Relaxed surfaces of ZrZn4Ni (R3m)

Miller indices refer to the conventional cell with roughly a = 5.0 Å, c = 12.2 Å. A slab's termination, or an adsorbate's site, needn't be the most stable one. Unless it was free, the lattice is the bulk crystal's, which may come from another functional.

A (10-11) slab (2 Ni, 8 Zn and 2 Zr atoms), relaxed in RPBE with the first 6 atoms held:
12
Lattice="5.0761 0 0 -2.538 4.4501 0 0 0 21.7588" pbc="T T F"
Zn 0 3.013 6.533
Zn 0 0.064 6.555
Zr 2.538 1.569 7.301
Ni 0 1.551 8.857
Zn -1.267 3.771 8.858
Zn 1.267 3.771 8.858
Zn 2.538 1.571 10.319
Zn 0 0.117 10.951
Zr 0 2.956 11.561
Ni 2.538 2.843 12.653
Zn 1.284 0.698 13.228
Zn 3.792 0.698 13.228

A (10-11) slab with S added as an adsorbate (2 Ni, 1 S, 8 Zn and 2 Zr atoms), relaxed in RPBE with the first 6 atoms held:
13
Lattice="5.0761 0 0 -2.538 4.4501 0 0 0 21.7588" pbc="T T F"
Zn 1.283 0.671 6.057
Zn 3.793 0.671 6.057
Ni 2.538 2.823 6.597
Zr 0 2.933 7.78
Zn 0 0.046 8.323
Zn 2.538 1.575 8.858
Ni -0.067 1.445 10.363
Zn -1.194 3.714 10.435
Zn 1.316 3.565 10.456
Zr 2.76 1.408 12.039
Zn 0.149 2.967 12.711
Zn -2.391 4.293 12.653
S 4.184 1.381 14.121

A (10-11) slab with S added as an adsorbate (2 Ni, 1 S, 8 Zn and 2 Zr atoms), relaxed in RPBE with the first 6 atoms held:
13
Lattice="5.0761 0 0 -2.538 4.4501 0 0 0 21.7588" pbc="T T F"
Zn 1.283 0.671 6.057
Zn 3.793 0.671 6.057
Ni 2.538 2.823 6.597
Zr 0 2.933 7.78
Zn 0 0.046 8.323
Zn 2.538 1.575 8.858
Zn -1.256 3.61 10.406
Zn 1.256 3.61 10.406
Ni 0 1.417 10.467
Zr 2.538 1.461 11.989
Zn 0 0.045 12.635
Zn 0 2.929 12.716
S 2.538 2.604 14.123
